Relaxed structures: amorphous In47Zn27W16Ga10 oxide

A learned potential made each cell by melting and quenching, and DFT then relaxed it at 0 K.

A cell of the glass, with its volume free (Ga4In18O61W6Zn10), relaxed in r2SCAN+rVV10:
99
Lattice="10.8081 0 0 0 10.8081 0 0 0 10.8081" pbc="T T T"
O 8.955 10.006 0.175
In 5.779 5.854 0.287
In 2.933 3.172 0.433
O 10.369 7.139 0.384
O 6.68 10.417 0.549
O 0.041 1.231 0.574
Zn 3.935 8.18 0.587
O 0.764 4.349 0.754
Zn 8.611 6.599 0.909
O 2.336 6.881 0.876
In 4.877 0.594 1
O 1.245 9.444 1.036
O 7.254 5.172 1.491
O 9.432 3.269 1.74
O 3.042 1.48 1.813
O 7.37 8.018 1.776
O 4.09 9.625 1.868
W 7.887 9.771 1.939
O 4.735 6.821 1.953
O 5.697 2.177 2.154
In 7.449 3.169 2.228
O 3.495 4.181 2.183
In 0.356 7.711 2.254
Zn 10.096 1.491 2.383
Ga 3.108 5.944 2.51
O 8.256 0.79 2.599
Ga 10.618 4.626 2.551
O 9.542 9.222 2.625
In 2.203 10.473 2.693
O 9.51 6.178 2.764
O 1.266 5.911 3.024
In 5.254 8.294 3.301
O 6.609 9.881 3.282
In 4.12 2.614 3.468
Zn 7.696 6.041 3.464
O 0.409 0.639 3.654
O 1.278 8.816 3.791
O 0.257 3.623 4.026
O 7.737 4.181 4.037
O 2.965 0.679 4.477
O 3.439 6.265 4.457
Zn 7.343 0.567 4.566
O 6.49 7.103 4.632
O 3.929 9.133 4.626
In 10.307 9.802 4.582
Zn 1.175 2.048 4.789
O 5.437 1.026 4.867
O 2.824 3.247 4.983
In 1.574 4.992 4.983
O 5.518 3.928 5.118
O 8.338 2.063 5.388
O 8.42 9.97 5.359
In 2.338 8.091 5.58
W 4.167 10.754 5.746
W 7.312 3.466 5.799
In 5.009 5.957 5.909
O 0.921 6.646 5.986
In 7.335 8.453 6.153
Zn 4.137 3.022 6.394
O 0.231 9.087 6.389
O 5.54 9.635 6.504
O 0.599 1.705 6.643
O 8.036 4.829 6.721
O 2.737 9.956 6.807
O 1.181 4.221 6.984
O 4.027 1.244 7.149
O 3.675 7.195 7.128
O 6.436 2.629 7.179
O 8.75 7.518 7.332
O 4.475 4.512 7.529
O 6.368 6.926 7.467
In 0.623 10.646 7.608
In 10.787 7.322 7.683
W 0.902 2.903 8.134
In 4.931 8.5 8.29
W 7.912 6.084 8.487
O 9.233 0.225 8.557
O 6.741 9.726 8.745
In 3.358 5.668 8.782
O 9.664 5.794 8.822
Zn 3.384 0.543 8.889
O 1.567 1.25 8.928
O 10.125 3.107 8.902
In 5.635 3.097 9.049
O 1.55 6.721 9.11
O 7.062 4.626 9.21
O 0.402 9.335 9.222
O 2.106 3.749 9.339
W 7.822 0.025 9.609
O 3.639 9.573 9.63
O 7.198 1.69 9.811
O 4.629 7.113 9.871
O 7.526 7.01 10.01
Zn 1.977 8.564 10.006
O 4.335 1.747 10.117
O 4.469 4.435 10.315
Ga 0.912 5.999 10.727
Zn 10.276 2.98 10.804
Ga 0.01 10.33 10.778

A cell of the glass, with its volume free (Ga4In18O62W6Zn11), relaxed in r2SCAN+rVV10:
101
Lattice="10.9862 0 0 0 10.9862 0 0 0 10.9862" pbc="T T T"
In 0.331 2.845 0.02
O 4.745 4.009 0.279
O 7.525 5.726 0.306
Zn 0.811 10.582 0.31
W 2.87 4.657 0.5
Ga 5.292 2.256 0.575
O 1.021 4.764 0.842
O 5.047 7.308 0.819
O 7.124 2.246 0.933
Zn 5.713 5.537 1.07
W 3.416 8.335 1.24
In 8.243 3.988 1.297
O 2.58 6.747 1.324
O 10.39 7.291 1.298
O 0.435 1.147 1.355
In 8.193 7.356 1.53
O 1.781 9.294 1.525
In 7.754 0.351 1.742
O 10.105 3.11 1.919
O 4.407 1.668 2.094
O 8.762 9.406 2.242
O 3.45 4.675 2.336
Zn 10.84 5.554 2.261
In 10.859 8.977 2.526
O 8.924 5.49 2.636
O 6.38 4.456 2.68
O 4.31 9.005 2.697
W 10.524 1.643 3.048
O 6.996 7.443 3.325
O 8.763 1.364 3.354
In 4.826 3.316 3.444
O 6.5 10.92 3.353
In 4.365 0.058 3.506
O 0.032 10.904 3.569
Zn 7.509 9.261 3.83
O 0.86 5.385 3.872
Ga 2.655 5.387 3.897
O 0.257 2.634 4.319
In 7.633 5.287 4.325
O 3.168 7.072 4.392
In 5.18 7.498 4.38
O 0.055 8.368 4.448
O 4.832 1.695 4.818
O 3.44 4.042 4.845
Zn 6.944 1.378 4.865
O 3.065 10.19 4.891
O 7.584 3.21 5.209
O 5.874 5.8 5.352
In 1.861 8.413 5.367
Zn 10.321 10.109 5.442
In 0.05 4.48 5.528
O 9.32 5.712 5.516
O 8.391 9.709 5.465
O 5.723 9.045 5.635
O 9.95 0.964 6.269
In 3.553 2.612 6.349
O 6.607 0.359 6.503
O 1.48 2.909 6.667
In 4.154 10.046 6.702
O 0.818 6.162 6.814
Ga 8.154 3.37 6.939
In 9.707 7.171 6.908
O 10.818 8.917 6.978
W 7.269 9.562 6.976
O 10.046 3.487 7.138
O 1.322 0.274 7.195
O 7.677 7.792 7.168
O 2.738 8.606 7.245
W 0.229 1.663 7.317
In 5.6 5.351 7.358
O 3.398 5.557 7.426
O 5.139 3.336 7.453
O 3.906 0.893 7.654
O 7.685 4.899 7.837
In 5.892 1.526 8.165
O 7.827 2.102 8.246
O 5.721 9.591 8.222
W 1.904 5.905 8.322
O 8.386 10.14 8.293
In 1.176 9.436 8.468
Zn 9.859 4.603 8.8
O 0.966 4.521 8.952
O 5.808 6.517 9.026
O 9.631 6.546 9.004
O 10.794 1.679 9.095
O 1.409 7.406 9.283
Zn 7.688 6.167 9.373
Zn 3.478 0.601 9.654
O 1.853 10.853 9.787
Zn 8.714 1.869 9.858
In 5.615 8.307 9.906
O 3.099 5.636 10.006
Ga 8.844 9.714 10.039
O 5.196 1.131 10.131
O 10.639 9.324 10.182
O 9.432 3.616 10.419
Zn 10.765 7.326 10.41
O 7.608 8.501 10.684
O 3.842 9.223 10.688
O 8.743 0.314 10.942
O 2.457 2.958 10.892

A cell of the glass, with its volume free (Ga4In18O61W6Zn10), relaxed in r2SCAN+rVV10:
99
Lattice="11.0618 0 0 0 11.0618 0 0 0 11.0618" pbc="T T T"
Zn 10.648 6.881 0.102
O 3.525 5.618 0.258
O 2.134 10.931 0.327
O 10.489 0.018 0.416
O 5.47 2.686 0.376
In 8.706 9.873 0.484
O 1.398 3.625 0.77
O 4.413 8.43 0.804
Zn 0.639 9.517 0.855
In 0.86 1.571 1.043
In 8.708 2.021 1.039
O 4.971 11.047 1.136
O 9.917 8.349 1.169
O 6.73 6.587 1.35
O 0.535 6.157 1.645
O 7.99 0.222 1.838
O 7.484 3.362 2.026
In 2.666 4.91 1.985
Ga 5.144 7.23 2.039
Zn 3.279 10.913 1.971
W 5.561 2.994 2.177
In 10.8 4.282 2.163
O 10.341 2.297 2.256
O 3.672 2.966 2.469
Zn 7.476 5.327 2.657
O 3.455 6.736 2.713
O 1.818 0.889 2.839
O 5.514 4.69 2.823
O 0.99 8.922 2.806
In 10.416 7.413 3
O 9.382 5.428 3.206
O 5.874 1.646 3.345
Ga 2.657 8.189 3.448
O 1.42 4.162 3.59
O 5.729 8.055 3.65
O 3.442 9.827 3.552
O 8.744 8.604 3.702
In 7.737 0.66 3.801
In 0.639 10.73 4.06
In 2.605 2.36 4.235
O 9.771 0.352 4.479
O 7.469 6.348 4.627
W 7.279 8.218 4.631
O 6.76 10.174 4.719
In 4.742 10.391 5.038
O 8.334 2.275 5.059
O 10.748 6.907 5.069
O 2.436 7.546 5.155
O 0.762 1.562 5.266
O 3.821 1.108 5.447
In 9.23 5.493 5.423
Zn 1.14 4.563 5.453
O 0.633 9.409 5.616
W 10.021 1.905 5.671
O 10.404 3.76 5.737
O 2.869 3.628 5.974
W 1.013 7.763 6.294
O 7.577 8.322 6.406
O 5.241 5.796 6.573
O 4.647 9.127 6.639
O 1.379 5.895 6.802
In 3.882 2.238 7.248
In 3.324 5.328 7.243
O 9.806 1.264 7.3
O 8.623 5.605 7.462
In 6.652 4.786 7.636
Zn 5.269 7.575 7.568
O 10.546 7.772 7.621
O 5.836 2.8 7.701
O 1.931 8.397 7.789
Zn 3.361 9.826 7.802
In 8.543 7.828 8.235
O 3.223 0.622 8.321
O 8.503 3.312 8.573
O 0.695 10.575 8.689
O 3.245 3.75 8.799
O 3.957 6.559 8.813
O 0.101 4.511 8.897
O 6.691 7.27 8.854
Ga 0.247 8.84 8.944
In 10.06 0.595 9.304
W 9.467 4.597 9.353
O 9.434 9.417 9.446
O 5.752 0.292 9.63
Ga 1.985 0.454 9.611
In 6.587 2.29 9.58
O 3.941 9.366 9.648
O 6.452 4.604 9.754
O 0.775 1.861 9.897
Zn 1.64 3.65 9.878
Zn 4.523 4.76 9.962
O 9.164 6.383 9.97
O 8.292 1.218 10.235
In 3.119 7.499 10.438
O 1.054 8.09 10.479
Zn 6.87 6.473 10.557
W 5.292 10.043 10.762
O 9.517 3.935 11.041
O 6.851 9.161 10.958

A cell of the glass, with its volume free (Ga4In18O61W6Zn10), relaxed in r2SCAN+rVV10:
99
Lattice="10.7243 0 0 0 10.7243 0 0 0 10.7243" pbc="T T T"
O 10.465 5.422 0.029
O 8.819 1.027 0.084
O 2.442 9.026 0.063
Zn 5.687 5.382 0.203
In 4.541 8.513 0.271
O 6.776 8.747 0.421
Ga 2.467 0.115 0.52
Zn 10.7 1.646 0.492
In 8.599 4.428 0.54
O 7.503 6.205 0.548
In 5.03 1.81 0.565
Zn 7.947 10.164 0.824
O 4.608 3.959 0.954
O 10.543 8.154 0.959
O 4.293 10.461 1.241
Zn 3.113 5.176 1.391
O 4.68 6.738 1.487
O 9.91 3.016 1.693
O 6.54 0.726 1.818
O 1.369 0.831 1.936
O 7.244 3.484 1.851
O 1.782 6.441 2.104
O 1.946 3.824 2.254
In 8.273 1.787 2.445
W 0.345 7.406 2.458
O 9.082 10.507 2.5
O 4.343 1.843 2.635
Zn 5.427 3.562 2.657
Ga 0.251 4.048 2.862
O 10.05 5.636 2.888
W 5.146 10.652 3.042
In 5.815 6.983 3.211
O 1.284 8.795 3.218
O 6.34 9.226 3.179
Zn 0.284 10.535 3.206
In 2.37 2.139 3.361
O 3.766 9.72 3.596
O 9.763 7.85 3.812
O 5.836 4.815 4.005
In 8.354 9.333 4.097
O 4.054 6.913 4.307
Zn 2.824 8.298 4.434
O 0.366 3.042 4.464
O 5.456 0.863 4.59
O 7.961 1.98 4.596
O 7.339 7.236 4.64
O 2.285 0.738 4.926
In 9.149 6.091 4.877
O 10.128 0.028 4.992
Zn 7.041 3.697 4.97
O 3.305 3.36 5.055
In 4.256 5.216 5.408
O 0.69 5.692 5.375
Zn 3.819 1.52 5.759
In 9.667 2.077 5.789
O 7.543 9.738 5.916
O 8.578 4.405 5.974
O 1.675 8.278 6.046
In 6.73 0.93 6.27
In 1.564 3.701 6.278
Zn 6.35 7.834 6.311
O 4.783 9.042 6.333
In 1.029 10.53 6.299
O 9.817 7.283 6.621
O 6.239 3.029 6.714
O 5.682 5.992 6.803
W 0.838 6.845 6.824
O 2.702 5.696 6.888
O 0.547 1.879 7.113
O 4.849 0.779 7.223
In 8.766 9.536 7.618
O 8.386 1.002 7.653
O 0.368 4.824 7.749
O 2.849 2.865 7.8
In 7.251 4.643 7.782
O 0.032 9.52 7.822
O 2.5 10.672 7.843
W 4.046 9.642 7.87
O 7.041 8.437 8.12
In 4.806 2.605 8.374
In 4.166 6.088 8.395
O 3.347 8.048 8.363
O 0.89 6.959 8.731
Ga 1.795 1.646 8.811
O 8.185 6.194 8.794
O 5.42 4.494 9.055
Ga 8.033 1.796 9.342
O 8.408 3.588 9.322
O 4.999 9.901 9.332
W 0.913 4.933 9.521
O 6.212 1.713 9.621
O 5.55 7.09 9.685
O 0.859 3.139 9.816
W 7.504 7.569 9.768
O 8.995 8.692 9.765
In 0.6 8.922 9.75
O 0.888 0.402 10.016
O 2.609 5.374 10.013
O 3.249 1.51 10.171

A cell of the glass, with its volume free (Ga4In18O61W6Zn10), relaxed in r2SCAN+rVV10:
99
Lattice="10.7301 0 0 0 10.7301 0 0 0 10.7301" pbc="T T T"
O 2.43 3.919 0.101
O 0.093 5.761 0.199
O 10.61 2.728 0.421
In 7.305 5.762 0.5
Zn 1.843 6.473 0.64
O 3.686 6.441 0.831
O 3.597 9.281 0.921
O 4.297 1.667 0.973
In 2.192 1.97 0.972
O 6.983 1.962 1.094
W 8.804 2.591 1.102
O 5.601 4.53 1.104
In 9.957 10.311 1.206
O 1.26 10.425 1.524
O 6.053 7.263 1.624
Ga 5.465 2.835 1.794
Zn 4.738 10.667 1.772
Ga 10.417 5.869 2.067
O 8.577 6.209 2.124
O 1.039 7.228 2.327
O 9.621 1.336 2.356
Ga 4.689 6.061 2.423
O 9.199 8.938 2.45
O 8.448 3.576 2.562
In 7.261 8.477 2.748
In 2.37 8.929 2.682
O 6.356 10.357 2.786
O 0.362 4.367 2.855
O 2.121 2.226 3.092
Zn 0.115 2.483 3.238
O 3.839 4.598 3.201
O 3.356 10.708 3.21
O 5.551 2.47 3.593
Zn 2.044 4.34 3.72
O 3.905 7.399 3.655
Zn 10.3 8.172 3.81
In 8.224 5.169 4.019
O 6.189 5.415 3.979
O 9.842 6.391 4.426
In 6.535 0.795 4.554
W 3.144 1.231 4.554
Ga 5 3.993 4.63
O 1.295 8.739 4.552
O 7.039 7.996 4.728
Zn 2.234 7.021 4.751
O 8.467 1.483 5.073
O 0.356 2.551 5.181
O 4.598 0.542 5.322
O 3.384 2.961 5.299
In 5.242 7.053 5.385
O 9.442 9.149 5.436
O 1.615 5.356 5.487
O 1.967 0.58 5.692
O 9.004 4.076 5.864
W 9.628 2.276 6.15
O 6.081 2.622 6.12
O 4.661 5.171 6.087
Zn 0.644 9.727 6.159
O 6.86 10.233 6.247
In 10.384 5.811 6.332
O 3.31 7.731 6.361
W 8.002 8.666 6.393
O 8.395 6.88 6.835
O 10.41 0.608 6.923
In 2.892 4.422 6.92
O 6.088 7.979 7.164
O 0.63 7.54 7.358
O 1.551 3.114 7.846
O 1.816 9.725 7.846
O 4.46 1.042 7.922
In 2.356 1.167 7.869
W 5.818 2.663 7.876
In 5.475 9.929 7.927
O 9.328 2.48 8.019
W 2.443 7.784 7.95
O 8.483 9.328 8.023
O 6.813 4.173 8.231
Zn 6.92 6.522 8.26
O 10.297 5.24 8.354
O 2.796 5.994 8.417
O 4.29 3.524 8.501
O 6.85 1.448 8.715
Zn 8.671 4.221 8.664
In 9.511 0.295 8.772
O 3.856 8.661 8.838
In 10.203 7.308 9.428
In 0.714 3.994 9.646
O 5.657 6.255 9.705
O 8.252 6.787 9.698
O 1.622 7.74 9.835
O 1.819 1.018 9.861
O 6.095 9.666 9.947
O 10.381 9.464 9.998
In 4.161 4.862 10.159
In 1.879 9.752 10.3
Zn 6.755 0.558 10.541
O 8.777 0.843 10.643
O 8.397 3.952 10.611
In 4.94 8.029 10.628

A cell of the glass, with its volume free (Ga3In17O62W7Zn11), relaxed in r2SCAN+rVV10:
100
Lattice="11.0727 0 0 0 11.0727 0 0 0 11.0727" pbc="T T T"
O 4.726 8.441 0.027
Zn 6.519 7.776 0.085
O 8.403 7.609 0.35
W 4.87 5.114 0.363
O 6.59 10.615 0.595
Zn 9.758 10.7 0.662
O 3.419 1.405 0.818
O 8.064 4.355 0.775
O 3.344 5.939 0.766
Ga 0.102 7.586 0.805
In 4.446 10.427 0.785
Zn 1.752 0.518 1.135
O 5.237 3.598 1.265
Zn 3.356 7.827 1.372
O 2.461 9.73 1.417
O 10.618 5.956 1.542
Zn 8.62 6.082 1.495
O 5.998 6.188 1.521
O 10.488 9.061 1.692
O 1.482 7.338 2.126
O 9.059 0.394 2.243
Zn 4.496 2.029 2.485
Zn 6.911 3.893 2.456
In 7.014 0.057 2.58
O 4.844 0.009 2.767
O 0.764 0.427 2.884
O 0.514 3.927 3.029
W 0.75 5.678 3.043
Zn 9.042 8.614 2.971
O 6.463 2.063 3.069
O 4.331 8.141 3.078
O 7.234 9.148 3.137
In 1.137 9.372 3.085
In 6.236 7.352 3.292
O 3.131 2.932 3.417
O 8.313 6.74 3.351
Ga 9.931 0.316 3.848
O 8.424 3.88 3.791
In 1.34 2.101 3.932
O 5.824 5.119 3.948
O 2.39 5.708 3.888
O 10.829 6.361 4.346
O 10.382 9.594 4.31
In 4.142 9.962 4.312
Zn 3.27 7.263 4.581
O 8.107 0.287 4.747
O 10.412 1.836 4.784
In 7.552 2.365 4.836
O 2.347 8.971 4.755
Zn 3.06 4.015 4.924
In 8.981 5.458 4.923
O 3.231 0.705 5.115
O 5.153 7.222 5.417
O 5.851 10.073 5.583
W 5.602 5.441 5.724
O 6.053 3.491 5.832
O 1.807 2.852 5.962
Zn 10.43 8.921 6.058
O 3.739 5.216 6.18
O 7.368 5.973 6.22
W 7.304 10.663 6.435
O 10.136 4.585 6.539
In 10.9 2.633 6.631
O 8.646 9.498 6.696
O 7.494 1.469 6.833
O 0.966 0.635 6.909
W 2.815 0.901 6.855
O 0.2 7.578 6.97
O 3.389 10.405 7.399
O 4.053 2.081 7.619
O 5.54 5.067 7.74
Ga 10.772 5.895 7.699
In 6.144 2.903 7.829
O 6.555 10.573 8.117
O 10.197 1.662 8.375
In 3.453 5.396 8.354
O 1.394 5.713 8.435
In 7.238 6.095 8.453
O 3.534 7.562 8.45
O 9.253 6.531 8.574
In 1.521 7.958 8.561
O 0.566 9.902 8.596
O 7.924 3.975 8.807
In 4.902 9.088 8.943
O 1.997 1.384 9.024
O 6.856 8.097 9.05
W 0.391 0.536 9.065
In 9.104 8.357 9.565
O 6.087 2.105 9.7
O 4.346 10.866 9.828
In 7.25 0.373 9.943
In 3.975 1.898 9.933
O 9.144 10.384 9.883
O 3.927 4.091 9.971
O 5.926 5.806 10.135
O 0.135 7.86 10.127
O 10.404 3.985 10.23
W 8.76 3.503 10.379
O 8.704 1.775 10.771
O 0.311 0.537 10.89
